Relaxed structures: amorphous SiO2/HfO2 with an oxide layer of 50% Ba and 50% Be

Each slab has the added oxide between SiO2 below and HfO2 above. Learned potentials melted, quenched and relaxed it. DFT then relaxed only its middle, for up to 12 steps.

A slab (Ba4Be4Hf24O104Si24), relaxed in r2SCAN:
160
Lattice="10.5 0 0 0 10.5 0 0 0 28" pbc="T T F"
O 7.487 4.775 5.02
O 4.785 4.361 5.13
O 6.222 2.207 5.292
O 2.153 3.563 5.489
O 9.976 4.324 5.454
O 9.567 6.902 5.485
Si 6.265 3.812 5.579
O 1.538 8.068 5.705
O 0.274 1.742 5.779
Si 8.825 5.439 5.783
O 8.296 1.01 5.946
O 9.984 9.557 5.874
O 6.051 10.086 5.852
Si 0.625 3.317 6.024
Si 3.409 4.463 6.012
O 2.889 5.972 6.034
O 4.306 8.141 6.109
Si 10.488 8.053 6.223
Si 6.728 1.001 6.276
Si 9.77 0.587 6.367
Si 2.859 7.511 6.474
Si 5.507 8.925 6.855
O 6.395 3.799 7.199
O 8.242 5.737 7.27
O 6.797 7.999 7.293
O 3.838 4.085 7.546
O 0.604 3.731 7.578
O 6.477 1.127 7.904
O 0.049 7.833 7.875
O 9.853 0.628 7.974
Si 7.15 6.618 8.087
O 2.609 7.785 8.058
Si 5.287 4.387 8.208
O 4.895 9.647 8.174
O 5.663 5.964 8.275
Si 5.828 0.173 9.033
Si 0.489 3.624 9.183
Si 0.208 0.784 9.302
Si 0.341 8.496 9.327
O 1.091 9.949 9.322
O 1.034 2.115 9.509
O 5.406 3.565 9.574
O 9.474 3.88 9.746
O 7.58 6.596 9.653
Si 3.01 7.581 9.668
O 7.108 9.982 9.825
O 1.458 4.63 9.912
O 4.82 0.88 10.054
O 3.448 6.077 10.076
O 1.411 7.663 10.222
O 9.459 8.706 10.218
O 9.492 0.778 10.39
O 4.045 8.497 10.462
Si 8.488 9.97 10.68
Si 2.514 5.126 11.028
Si 5.12 3.702 11.144
Si 7.112 6.208 11.19
Si 9.107 3.956 11.361
Be 5.272 8.584 11.42
O 3.561 3.949 11.484
O 6.052 4.966 11.6
Si 4.708 0.845 11.679
O 8.528 5.479 11.734
O 6.429 7.544 11.779
O 8.076 2.824 11.893
O 5.4 2.335 12.032
O 10.448 3.363 12.109
O 5.4 9.986 12.191
O 3.216 0.935 12.272
O 1.848 5.699 12.345
O 8.372 10.248 12.258
Hf 9.576 1.483 12.595
O 0.742 0.263 12.688
Ba 0.585 7.844 12.852
Si 2.203 0.344 13.406
O 2.679 9.363 13.938
O 8.864 7.853 14.044
Ba 6.457 3.682 14.317
Ba 1.324 3.966 14.292
Ba 6.863 9.348 14.32
O 9.603 2.011 14.43
O 2.155 1.356 14.664
O 7.089 1.355 15.185
O 7.341 5.949 15.226
O 10.209 5.914 15.192
Si 8.779 6.736 15.161
O 3.452 6.735 15.273
Be 8.588 1.728 15.491
Hf 3.277 8.638 15.79
Be 1.964 0.899 16.131
O 4.983 9.364 16.518
O 1.806 9.887 16.55
O 8.749 7.299 16.739
O 5.287 4.551 16.835
O 8.194 9.912 16.793
O 8.635 2.155 16.936
O 1.711 4.802 16.936
Hf 3.603 5.813 17.098
O 2.319 1.827 17.249
Hf 6.96 1.009 17.285
O 8.777 4.851 17.29
Hf 10.483 5.955 17.348
O 5.031 1.639 17.407
Hf 6.974 6.049 17.425
O 2.664 7.659 17.58
O 5.139 6.991 17.667
Be 3.61 1.266 18.115
O 0.112 7.728 18.304
Hf 8.8 8.886 18.345
Hf 5.353 8.816 18.532
Hf 1.588 9.184 18.506
Hf 1.788 3.318 18.601
Hf 8.888 3.317 18.607
Hf 5.235 3.36 18.631
O 7.175 7.683 18.681
O 0.086 2.39 18.815
O 7.041 2.366 18.837
O 3.512 4.903 18.941
O 3.526 10.131 18.883
O 6.839 10.165 18.93
O 0.092 4.922 19.041
O 6.835 4.896 19.025
O 10.396 10.133 18.989
O 3.53 2.371 19.243
O 1.73 3.761 20.66
O 5.233 3.758 20.658
O 8.728 3.76 20.657
O 1.735 9.011 20.664
O 5.228 9.009 20.657
O 8.729 9.009 20.66
O 1.73 1.039 20.856
O 5.228 1.038 20.856
O 8.73 1.036 20.854
O 1.731 6.289 20.854
O 5.231 6.287 20.852
O 8.731 6.288 20.854
Hf 3.48 5.175 21.14
Hf 6.979 5.175 21.141
Hf 10.48 5.176 21.142
Hf 3.479 10.424 21.145
Hf 6.978 10.425 21.142
Hf 10.48 10.426 21.145
Hf 1.73 2.512 22.244
Hf 5.23 2.512 22.245
Hf 8.729 2.513 22.242
Hf 1.732 7.76 22.246
Hf 5.231 7.761 22.242
Hf 8.731 7.761 22.245
O 3.481 3.807 22.616
O 6.98 3.809 22.618
O 10.477 3.808 22.615
O 3.483 9.056 22.622
O 6.977 9.058 22.617
O 10.479 9.057 22.62
O 3.478 1.365 22.671
O 6.98 1.366 22.667
O 10.479 1.367 22.669
O 3.482 6.614 22.667
O 6.981 6.616 22.666
O 10.481 6.615 22.668

A slab (Ba4Be4Hf24O104Si24), relaxed in r2SCAN:
160
Lattice="10.5 0 0 0 10.5 0 0 0 29" pbc="T T F"
O 8.751 1.072 5.425
O 0.899 1.515 5.541
O 9.747 3.645 5.632
O 7.981 8.925 5.702
O 6.188 0.344 5.902
O 9.071 6.394 5.909
O 3.649 1.097 5.956
Si 9.928 2.061 6.012
Si 7.746 10.481 6.142
O 7.373 4.471 6.281
Si 8.949 4.845 6.414
Si 2.13 1.106 6.54
Si 8.864 7.868 6.584
O 10.311 8.581 6.663
Si 5.07 1.144 6.755
O 5.533 2.681 6.921
O 1.906 10.106 7.117
Si 6.373 3.944 7.432
O 9.815 1.931 7.641
O 8.029 0.079 7.748
O 2.064 2.247 7.673
O 5.334 5.141 7.772
Si 0.784 9.171 7.8
O 9.45 4.824 7.971
O 8.181 7.773 8.069
O 4.922 0.519 8.255
O 1.421 7.861 8.485
Si 9.256 0.728 8.58
O 7.304 3.575 8.725
O 10.433 10.126 8.812
O 3.167 4.187 8.922
Si 4.35 5.271 9.041
Si 2.384 2.801 9.137
O 3.718 6.763 9.12
Si 8.544 4.548 9.26
Si 2.28 7.293 9.719
Si 7.924 7.605 9.687
Si 4.735 0.927 9.802
O 3.499 1.938 9.936
O 1.011 2.555 9.96
O 8.204 5.991 9.957
O 8.951 0.919 10.168
O 6.414 7.709 10.336
O 9.355 3.836 10.437
O 5.059 4.842 10.418
O 6.12 1.454 10.476
O 1.315 6.239 10.496
O 8.86 8.704 10.461
O 4.316 10.056 10.486
O 2.559 8.349 10.878
Si 0.154 3.169 11.185
Si 9.014 10.153 11.252
Si 3.591 9.298 11.673
O 1.243 4.155 11.862
Si 6.471 1.084 12.039
Si 4.539 4.891 11.963
Si 1.562 5.716 12.037
Si 6.13 7.485 11.961
O 7.618 10.395 12.08
O 3.192 5.796 12.245
O 10.31 10.141 12.279
O 4.785 8.38 12.37
O 10.009 2.571 12.51
O 5.677 5.947 12.519
O 4.396 3.501 12.659
Ba 8.315 4.88 12.742
O 7.481 7.613 12.745
O 2.582 9.994 12.726
O 5.069 0.821 12.77
O 7.114 2.312 12.918
O 0.768 6.325 13.279
Be 4.666 2.201 13.445
Si 1.115 10.405 13.376
Be 0.462 2.73 13.775
O 1.253 1.413 13.929
Si 6.826 2.243 14.591
Ba 3.815 7.148 14.624
Ba 8.518 8.908 14.577
O 0.89 9.444 14.649
O 0.55 3.894 14.83
O 5.242 2.374 14.869
O 7.56 3.626 15.003
O 8.832 6.004 14.97
O 7.383 0.817 15.148
Hf 0.275 5.8 15.407
O 5.999 6.822 15.722
O 1.792 7.005 15.891
Hf 7.234 5.376 16.027
O 9.899 7.855 16.422
Be 7.024 0.17 16.503
Hf 1.263 8.854 16.634
Ba 1.722 2.174 16.726
O 6.887 9.216 17.004
O 0.284 0.078 17.315
O 6.215 4.297 17.349
O 3.034 9.505 17.384
O 10.466 5.5 17.491
O 4.051 6.566 17.629
O 7.108 1.079 17.716
O 4.069 1.551 17.803
O 7.574 6.463 17.797
Hf 5.723 7.558 17.804
Hf 5.748 2.51 18.272
Hf 9.521 7.301 18.277
O 2.391 4.035 18.443
O 10.431 2.858 18.723
O 0.731 8.355 18.653
Be 9.049 2.342 19.033
O 7.801 3.185 19.046
Hf 3.765 10.48 18.995
O 5.369 9.091 19.092
Hf 0.596 4.636 19.213
Hf 3.722 5.312 19.184
O 8.746 8.918 19.209
Hf 0.124 10.206 19.245
Hf 7.149 10.173 19.194
Hf 7.14 4.988 19.335
O 5.252 3.887 19.614
O 1.943 0.592 19.679
O 8.953 0.927 19.72
O 5.633 6.425 19.663
O 5.583 1.022 19.797
O 9.11 5.865 19.755
O 1.992 6.116 19.842
O 3.742 4.949 21.415
O 0.25 4.957 21.418
O 7.243 4.95 21.413
O 0.242 10.206 21.413
O 3.744 10.201 21.41
O 7.248 10.2 21.411
O 0.245 2.234 21.604
O 3.745 2.227 21.607
O 7.247 2.226 21.607
O 0.247 7.482 21.607
O 3.745 7.476 21.609
O 7.247 7.476 21.608
Hf 1.993 1.115 21.893
Hf 5.495 1.113 21.895
Hf 8.997 1.114 21.896
Hf 1.995 6.363 21.901
Hf 5.495 6.363 21.898
Hf 8.997 6.365 21.897
Hf 0.246 3.7 22.999
Hf 3.744 3.698 22.998
Hf 7.246 3.698 22.996
Hf 3.746 8.949 22.995
Hf 7.247 8.949 22.996
Hf 0.246 8.952 22.997
O 5.496 2.55 23.421
O 1.993 2.55 23.422
O 8.997 2.551 23.424
O 1.996 4.993 23.378
O 5.494 4.991 23.371
O 8.993 4.992 23.368
O 1.996 7.803 23.425
O 5.496 7.801 23.422
O 8.997 7.801 23.424
O 1.994 10.244 23.366
O 5.495 10.242 23.367
O 8.994 10.242 23.371

A slab (Ba4Be4Hf24O104Si24), relaxed in r2SCAN:
160
Lattice="10.5 0 0 0 10.5 0 0 0 29" pbc="T T F"
O 8.5 3.417 5.086
O 6.526 1.433 5.604
Si 7.221 2.867 6.006
O 3.839 0.305 6.174
O 5.876 3.805 6.218
Si 9.366 3.855 6.476
Si 5.399 0.698 6.571
O 9.153 5.465 6.628
O 0.466 3.497 6.696
O 6.089 9.77 6.838
O 1.533 9.385 7.025
Si 2.679 0.043 7.322
O 3.312 3.668 7.319
O 8.234 2.994 7.358
O 7.688 7.738 7.416
Si 4.943 3.433 7.529
O 1.906 1.447 7.554
Si 1.785 3.06 7.621
Si 8.811 6.591 7.749
O 5.182 1.82 7.761
O 10.291 7.312 7.941
Si 6.584 8.789 8.006
Si 1.046 8.331 8.204
O 2.461 7.602 8.647
O 5.242 8.067 8.628
O 5.672 4.279 8.709
O 3.459 9.999 8.668
O 8.081 5.749 8.946
O 1.367 3.552 9.117
O 7.314 9.8 9.055
Si 3.756 8.474 9.2
O 0.505 9.265 9.418
Si 6.726 5.131 9.608
O 3.696 2.847 10.213
O 5.296 0.765 10.281
Si 6.744 0.034 10.408
O 5.938 6.304 10.368
Si 2.083 2.96 10.482
O 3.984 7.993 10.736
O 1.394 1.485 10.753
O 7.334 4.22 10.806
O 7.771 1.161 11.014
Si 0.128 8.891 10.95
Si 4.582 1.899 11.224
O 9.529 7.783 11.231
Si 4.704 6.617 11.366
O 9.823 4.347 11.626
O 1.587 8.538 11.607
O 6.443 9.43 11.589
O 10.162 10.275 11.688
O 1.749 3.791 11.852
O 3.833 5.437 11.854
Si 8.292 4.619 12.04
Si 0.757 0.864 12.104
O 5.812 2.385 12.203
O 3.489 1.544 12.294
Si 7.346 1.928 12.395
Be 8.738 7.493 12.478
Si 0.354 3.678 12.673
O 5.385 7.306 12.744
O 8.132 6.053 12.752
Si 5.441 8.915 12.761
Si 2.385 8.945 12.94
O 3.944 9.54 12.902
O 0.094 2.069 12.957
O 8.002 3.299 13.043
O 1.736 0.023 13.22
O 7.727 0.843 13.582
Be 3.179 0.864 13.556
O 8.673 8.593 13.697
O 0.334 4.346 14.114
O 2.271 7.842 14.052
O 6.212 9.277 14.145
Si 7.753 9.823 14.217
Ba 3.194 5.048 14.281
O 3.537 1.407 14.918
Ba 6.96 6.58 15.176
Be 0.028 4.957 15.516
Ba 0.438 8.009 15.717
Ba 8.521 2.579 15.829
O 7.986 10.121 15.808
O 9.057 5.125 16.039
O 5.138 5.224 16.032
Si 3.534 0.514 16.227
O 1.322 5.473 16.151
O 2.141 10.151 16.317
O 5.044 10.311 16.417
Be 6.654 10.273 16.679
O 3.466 1.235 17.745
O 6.97 1.072 17.767
O 6.986 6.413 17.842
O 10.282 1.153 17.911
O 7.066 3.815 17.885
O 3.348 6.457 17.911
O 3.34 3.936 17.975
O 10.385 3.873 18.017
Hf 5.072 5.216 17.98
O 10.358 6.491 18.005
O 6.829 9.189 17.98
O 10.354 9.158 18.011
Hf 8.692 5.234 18.236
Hf 1.64 5.251 18.164
Hf 1.554 10.405 18.328
O 3.38 9.271 18.394
Hf 8.675 10.449 18.436
Hf 5.078 10.382 18.567
Hf 6.892 2.624 19.494
Hf 10.406 2.574 19.522
Hf 3.388 2.665 19.499
Hf 6.887 7.702 19.502
O 1.693 1.431 19.631
O 5.171 6.628 19.623
Hf 3.393 7.667 19.574
Hf 10.384 7.762 19.583
O 5.135 1.443 19.757
O 8.599 1.406 19.787
O 1.628 6.634 19.762
O 8.614 6.635 19.798
O 5.183 3.929 19.875
O 1.641 3.922 19.966
O 8.638 3.933 19.962
O 1.493 9.188 20.007
O 8.626 9.172 19.981
O 5.257 9.102 20.074
O 3.389 2.765 21.665
O 6.886 2.769 21.667
O 10.392 2.772 21.663
O 3.391 8.017 21.656
O 6.89 8.02 21.66
O 10.39 8.022 21.664
O 3.392 0.043 21.858
O 6.892 0.048 21.853
O 10.392 0.048 21.85
O 3.39 5.291 21.852
O 6.892 5.295 21.855
O 10.389 5.299 21.861
Hf 1.637 4.18 22.147
Hf 5.14 4.176 22.146
Hf 8.641 4.183 22.148
Hf 1.641 9.431 22.142
Hf 5.142 9.43 22.142
Hf 8.642 9.431 22.143
Hf 3.391 1.514 23.249
Hf 6.892 1.513 23.248
Hf 10.392 1.515 23.245
Hf 3.392 6.764 23.239
Hf 6.891 6.767 23.243
Hf 10.391 6.769 23.249
O 1.637 2.807 23.621
O 5.136 2.809 23.625
O 8.643 2.807 23.618
O 1.643 8.059 23.615
O 5.14 8.059 23.614
O 8.64 8.061 23.616
O 1.639 0.365 23.671
O 5.144 0.367 23.67
O 8.642 0.366 23.671
O 1.643 5.618 23.672
O 5.141 5.617 23.666
O 8.639 5.619 23.677

A slab (Ba4Be4Hf24O104Si24), relaxed in r2SCAN:
160
Lattice="10.5 0 0 0 10.5 0 0 0 29" pbc="T T F"
O 1.021 2.878 5.449
O 8.848 3.365 5.428
O 9.662 0.844 5.579
O 3.728 3.622 5.614
O 1.872 5.429 5.635
O 8.934 8.699 5.576
O 8.555 5.945 5.658
O 5.6 1.878 5.917
O 6.349 4.383 5.91
Si 10.038 2.383 5.968
Si 2.183 3.877 6.044
Si 7.954 4.515 6.175
O 3.03 7.819 6.263
Si 8.817 10.15 6.311
Si 5.149 3.364 6.362
Si 9.135 7.288 6.377
O 4.617 9.996 6.431
O 7.244 10.468 6.428
Si 1.817 6.752 6.591
O 0.26 7.228 6.555
Si 5.798 0.552 6.807
Si 4.233 8.568 7.098
O 5.679 7.827 7.293
O 10.024 2.492 7.596
O 2.139 3.711 7.665
O 8.223 7.359 7.736
O 8.171 4.303 7.79
O 9.385 9.998 7.812
O 4.959 3.397 7.99
O 2.187 6.271 8.102
O 5.723 0.973 8.389
Si 9.48 3.697 8.538
Si 6.803 7.678 8.462
O 0.044 4.913 8.641
O 3.749 8.803 8.612
O 1.15 9.013 8.609
Si 1.66 4.864 8.697
Si 5.045 2.23 9.133
Si 10.202 9.527 9.093
O 6.455 6.304 9.284
O 6.924 8.899 9.525
Si 2.453 8.773 9.59
O 3.6 1.844 9.764
O 10.378 0.456 9.888
O 9.322 3 9.967
O 2.478 4.882 10.104
O 9.429 8.448 10.081
O 5.992 2.637 10.372
O 2.159 7.406 10.466
Si 10.299 1.88 10.696
O 1.31 2.582 10.704
Si 7.924 8.665 10.808
O 2.602 9.82 10.79
Si 6.176 6.21 10.873
Si 3.03 6.138 10.999
O 4.586 6.565 10.994
Si 2.854 2.292 11.154
O 7.347 7.226 11.474
O 6.331 4.814 11.677
Si 5.586 3.319 11.799
O 3.924 3.409 11.777
O 8.121 9.682 11.981
O 9.713 1.716 12.149
Si 2.115 10.184 12.334
O 2.724 1.211 12.377
O 2.546 5.897 12.514
O 0.521 9.949 12.457
Ba 10.46 7.335 12.551
Be 9.783 0.361 12.849
O 6.154 2.615 13.099
O 2.776 9.312 13.504
Ba 6.588 0.079 13.776
Si 3.193 5.571 14.019
O 9.161 0.399 14.279
O 4.782 5.43 14.3
O 2.305 4.358 14.543
Ba 7.287 4.508 14.541
O 5.891 7.96 14.502
Be 2.192 8.277 14.472
O 10.253 5.28 14.604
Be 0.791 4.109 14.738
O 3.131 7.076 14.708
O 0.725 7.982 14.892
Be 4.71 6.993 15.001
O 0.506 2.725 15.364
Hf 9.595 1.507 15.784
Hf 0.063 6.565 16.129
O 8.177 6.607 16.219
O 8.093 2.639 16.294
Hf 6.679 7.956 16.279
O 7.564 9.726 16.317
Ba 3.045 2.72 16.608
O 4.865 7.15 16.72
O 1.736 5.971 16.857
O 9.861 0.697 17.644
O 4.061 4.63 17.733
O 9.829 5.025 17.726
O 3.647 0.47 17.802
O 5.639 2.478 17.786
O 9.989 7.935 17.847
Hf 3.36 6.439 17.993
Hf 8.379 9.679 18.196
Hf 7.582 2.711 18.35
Hf 8.305 6.259 18.324
O 2.554 8.389 18.307
O 7.254 8.004 18.379
O 7.027 4.774 18.455
O 7.191 0.609 18.806
Si 3.031 9.868 18.781
O 1.268 2.856 18.908
Hf 5.231 1.207 19.39
Hf 0.222 1.262 19.444
Hf 5.17 4.299 19.4
Hf 0.371 4.618 19.402
O 1.518 6.256 19.457
Hf 0.652 8.113 19.492
O 1.56 10.184 19.471
O 9.313 2.787 19.744
O 4.241 6.113 19.812
O 3.965 2.724 19.918
O 9.445 6.288 19.947
O 9.567 9.732 19.866
O 4.183 9.891 19.921
O 6.538 2.779 20.045
O 0.076 1.038 21.536
O 0.077 4.533 21.539
O 0.077 8.039 21.537
O 5.329 1.041 21.555
O 5.327 4.54 21.554
O 5.33 8.035 21.554
O 2.801 1.037 21.742
O 8.048 1.034 21.739
O 2.803 4.534 21.745
O 8.048 4.536 21.733
O 2.804 8.039 21.744
O 8.049 8.034 21.73
Hf 3.919 2.785 22.041
Hf 9.166 2.786 22.017
Hf 3.92 6.287 22.038
Hf 9.167 6.285 22.017
Hf 3.917 9.788 22.037
Hf 9.165 9.785 22.016
Hf 1.325 1.035 23.125
Hf 6.584 1.033 23.137
Hf 1.329 4.532 23.127
Hf 6.584 4.535 23.134
Hf 1.328 8.036 23.125
Hf 6.586 8.032 23.132
O 0.034 2.784 23.492
O 5.29 2.789 23.514
O 0.035 6.286 23.492
O 5.288 6.287 23.514
O 7.733 6.285 23.548
O 0.032 9.791 23.491
O 5.288 9.788 23.509
O 2.476 2.783 23.562
O 7.732 2.786 23.55
O 2.475 6.285 23.554
O 2.474 9.786 23.558
O 7.732 9.779 23.55

A slab (Ba4Be4Hf24O104Si24), relaxed in r2SCAN:
160
Lattice="10.5 0 0 0 10.5 0 0 0 29" pbc="T T F"
O 0.058 4.29 5.324
O 0.013 8.662 5.316
O 9.067 2.102 5.432
O 8.322 10.027 5.394
O 1.52 6.485 5.566
O 8.272 7.332 5.589
O 6.614 1.457 5.713
O 2.605 4.09 5.688
O 2.578 8.879 5.655
O 8.034 4.657 5.786
Si 9.26 3.594 5.992
Si 1.286 8.006 6.044
Si 9.034 8.709 5.965
Si 8.101 0.973 6.068
Si 1.323 4.971 6.063
O 4.821 10.1 6.079
O 4.25 2.17 6.173
O 4.728 7.453 6.21
O 4.949 4.838 6.511
Si 3.943 8.838 6.505
Si 5.319 1.043 6.569
Si 3.852 3.66 6.601
Si 8.076 6.075 6.593
Si 5.199 6.271 7.215
O 6.773 6.34 7.477
O 9.481 3.463 7.61
O 9.126 8.83 7.59
O 8.233 0.871 7.691
O 1.112 4.947 7.691
O 9.29 6.03 7.674
O 1.049 8.034 7.656
O 3.565 8.89 8.084
O 5.707 0.946 8.159
O 3.523 3.583 8.161
Si 10.117 4.784 8.314
Si 10.39 8.672 8.592
O 4.507 6.543 8.663
O 0.501 10.139 8.817
Si 7.152 0.854 8.91
O 1.491 1.993 8.938
Si 3.551 7.704 9.272
Si 2.74 2.985 9.401
O 7.239 2.289 9.745
Si 0.829 0.79 9.841
O 2.238 6.866 9.845
O 10.439 5.064 9.862
O 9.941 7.988 9.959
O 7.604 10.278 10.017
O 3.77 2.123 10.271
O 2.286 4.19 10.343
Si 1.42 5.562 10.525
O 4.256 8.49 10.5
O 9.916 1.153 10.602
O 1.769 0.254 11.064
Si 8.616 0.305 11.206
Si 7.258 2.777 11.302
O 8.096 4.11 11.617
Si 9.77 8.065 11.595
O 4.904 0.387 11.722
Si 4.401 1.929 11.729
O 5.748 2.854 11.891
Si 4.565 9.312 11.861
Be 7.923 5.64 11.969
O 9.013 9.482 11.997
O 7.949 1.485 12.117
O 1.155 5.675 12.07
O 8.926 6.803 12.057
O 0.801 8.438 12.081
Si 1.664 9.787 12.394
O 6.488 5.961 12.566
O 5.782 8.695 12.669
O 3.166 9.204 12.724
Ba 0.007 3.108 12.84
O 3.464 2.274 12.981
Be 6.084 7.367 13.21
O 4.199 4.707 13.573
O 1.178 0.108 13.665
Be 3.115 3.62 13.691
Si 5.649 5.287 13.85
Ba 2.362 6.739 13.99
O 1.824 3.89 14.414
O 5.458 6.784 14.536
O 6.596 4.257 14.651
O 0.112 8.207 14.719
Ba 5.517 1.817 15.121
O 9.616 1.008 15.243
O 9.782 3.856 15.314
Hf 0.42 10.061 15.498
Be 0.954 4.332 15.625
O 1.155 5.851 16.126
Hf 7.979 4.429 16.155
O 8.46 6.367 16.164
Hf 10.18 7.315 16.416
O 1.302 1.038 16.712
Hf 10.039 2.25 16.724
O 7.41 2.476 16.676
O 4.087 3.453 16.833
O 1.58 8.577 16.891
Ba 6.02 7.689 16.988
O 9.534 9.186 16.973
O 1.216 3.569 17.12
O 4.32 0.926 17.222
Hf 2.706 2.156 17.679
O 6.614 5.244 17.722
O 3.654 6.03 17.726
O 9.067 3.879 17.862
O 9.207 1.084 18.142
Hf 1.79 5.458 18.111
O 4.236 9.008 18.246
Hf 4.804 4.461 18.314
O 10.411 6.366 18.327
Hf 7.643 2.322 18.748
O 8.051 7.773 18.694
Hf 2.248 8.821 18.687
Hf 9.114 9.657 18.924
Hf 4.725 0.212 19.026
Hf 8.591 5.875 18.973
O 5.612 2.742 19.087
O 6.801 0.216 19.188
O 2.792 0.97 19.307
O 2.696 3.923 19.26
O 0.553 9.716 19.342
O 2.083 7.054 19.602
O 7.763 4.114 19.819
O 8.469 1.497 20.588
O 3.578 9.63 20.713
O 0.636 1.948 20.822
O 0.382 5.204 20.873
O 8.579 6.266 20.971
O 8.751 9.096 21.026
O 5.162 5.48 21.087
O 6.067 8.854 21.168
Hf 1.67 3.648 21.333
Hf 7.096 0.2 21.436
Hf 1.956 0.303 21.368
Hf 6.654 3.961 21.354
O 5.959 2.039 21.508
Hf 1.562 6.91 21.59
O 1.104 8.879 21.704
O 2.983 2.199 21.86
Hf 7.234 7.383 22.115
Hf 9.653 1.884 22.278
O 2.598 5.105 22.339
O 8.287 3.38 22.4
Hf 9.442 5.192 22.495
Hf 4.441 9.019 22.571
Hf 9.826 9.163 22.737
O 7.164 5.455 22.802
O 3.145 7.433 22.797
O 8.476 0.341 22.944
O 0.474 0.435 22.889
Hf 4.569 1.79 22.941
O 0.25 3.573 22.921
Hf 4.452 5.692 22.902
O 0.025 6.852 22.981
O 3.247 0.082 23.101
O 5.76 0.1 23.061
O 5.53 7.405 23.335
O 4.899 3.74 23.416
O 8.293 8.141 23.508

A slab (Ba4Be4Hf24O104Si24), relaxed in r2SCAN:
160
Lattice="10.5 0 0 0 10.5 0 0 0 29" pbc="T T F"
O 4.976 3.59 5.498
O 7.311 4.863 5.55
O 5.118 6.359 5.559
O 6.064 8.851 5.611
O 5.819 0.955 5.7
O 8.28 0.032 5.831
O 8.697 2.614 5.804
O 0.345 1.408 5.877
O 3.318 1.573 5.977
Si 5.746 4.946 6.015
O 3.46 8.271 6.214
Si 6.719 10.214 6.235
Si 4.845 2.131 6.25
O 9.864 5.05 6.308
Si 5.002 7.804 6.288
Si 9.296 1.217 6.381
Si 8.514 4.124 6.362
Si 1.825 1.175 6.555
O 1.703 10.051 6.56
O 1.164 7.209 6.766
Si 2.095 8.552 7.04
Si 0.31 5.913 7.34
O 5.679 4.941 7.647
O 1.847 2.175 7.843
O 5.481 2.404 7.761
O 7.958 3.794 7.859
O 5.318 7.782 7.888
O 6.62 9.999 7.873
O 9.252 0.925 8.01
O 1.253 4.799 8.072
Si 6.4 3.652 8.332
O 9.771 6.56 8.365
O 2.117 8.838 8.639
Si 1.799 3.466 8.821
Si 5.643 9.071 8.822
O 8.858 8.914 9.039
O 4.357 10.012 9.14
Si 9.037 10.491 9.289
Si 9.274 7.469 9.548
O 2.997 3.958 9.848
Si 2.916 9.632 9.807
O 0.714 2.771 9.867
O 6.369 3.625 9.956
O 10.411 0.155 10.098
O 7.843 0.515 10.232
O 2.381 0.627 10.217
O 6.251 8.59 10.23
O 8.152 6.54 10.253
Si 0.923 1.316 10.517
O 10.441 7.749 10.618
O 1.143 5.392 10.838
O 3.007 8.766 11.144
Si 2.625 4.78 11.29
Si 6.461 3.58 11.6
O 3.55 6.11 11.641
Si 0.433 6.59 11.609
Si 7.708 0.731 11.828
Si 8.087 6.262 11.847
Si 6.262 8.595 11.851
O 7.392 2.284 12.038
O 0.797 1.511 12.108
O 7.26 4.926 12.14
Si 3.315 7.623 12.331
O 6.515 10.175 12.327
O 9.609 6.073 12.442
O 7.458 7.646 12.443
O 5.152 3.441 12.46
O 4.952 8.024 12.516
O 2.385 3.856 12.562
O 1.524 7.224 12.581
O 8.999 0.311 12.668
Ba 3.545 1.531 12.792
Si 0.03 0.531 13.19
O 0.854 9.704 13.324
Be 1.266 8.306 13.747
O 3.039 8.227 13.924
O 0.074 1.468 14.507
Ba 0.748 4.235 14.575
O 0.737 7.566 15.024
O 4.102 1.092 15.218
Ba 5.777 4.37 15.406
O 9.148 9.445 15.451
Ba 6.416 10.095 15.479
O 8.585 4.324 15.662
O 3.223 5.921 15.888
Hf 2.836 7.83 15.91
O 8.066 1.592 15.957
Hf 9.898 0.672 16.242
Be 8.723 2.939 16.246
O 2.581 3.394 16.399
Hf 9.933 7.967 16.504
Be 9.045 5.362 16.676
O 4.297 8.932 16.754
O 1.409 0.464 16.86
Hf 3.274 1.586 16.855
Be 2.831 4.808 16.88
O 8.257 6.694 16.877
O 10.035 2.609 17.099
O 0.003 5.829 17.171
O 1.374 8.182 17.314
O 5.159 2.508 17.445
O 5.66 6.046 17.573
O 9.793 9.704 17.891
O 6.724 9.645 18.023
O 2.704 5.312 18.359
O 3.235 0.264 18.566
O 8.117 4.182 18.597
Hf 7.332 6.191 18.717
Hf 1.408 9.831 18.695
Hf 4.791 9.451 18.773
Hf 0.969 6.197 18.871
O 8.149 1.469 19.043
Hf 6.358 2.61 18.989
Hf 9.736 2.746 19.073
Hf 4.35 6.244 19.102
O 3.305 7.968 19.053
O 8.374 7.779 19.294
Hf 8.259 9.727 19.259
O 0.434 1.001 19.529
O 5.652 0.855 19.634
O 0.352 4.427 19.579
O 5.716 4.545 19.616
O 5.794 7.684 19.594
O 0.619 8.02 19.634
O 4.336 2.677 21.212
O 9.587 2.673 21.211
O 4.338 6.17 21.206
O 9.585 6.175 21.206
O 4.336 9.687 21.204
O 9.584 9.685 21.203
O 1.611 2.675 21.41
O 6.861 2.672 21.4
O 1.608 6.173 21.404
O 6.86 6.168 21.407
O 1.609 9.677 21.4
O 6.858 9.672 21.404
Hf 0.493 0.925 21.695
Hf 5.742 0.923 21.692
Hf 0.495 4.422 21.698
Hf 5.743 4.419 21.697
Hf 0.496 7.925 21.69
Hf 5.748 7.921 21.694
Hf 3.079 2.674 22.797
Hf 8.326 2.67 22.793
Hf 3.081 6.173 22.789
Hf 8.331 6.169 22.792
Hf 3.08 9.677 22.788
Hf 8.331 9.674 22.789
O 1.927 0.922 23.221
O 4.369 0.925 23.166
O 7.176 0.923 23.218
O 9.618 0.922 23.167
O 1.93 4.426 23.224
O 4.371 4.424 23.17
O 7.179 4.418 23.222
O 9.618 4.424 23.166
O 1.934 7.925 23.212
O 4.372 7.926 23.159
O 7.184 7.92 23.218
O 9.623 7.926 23.159
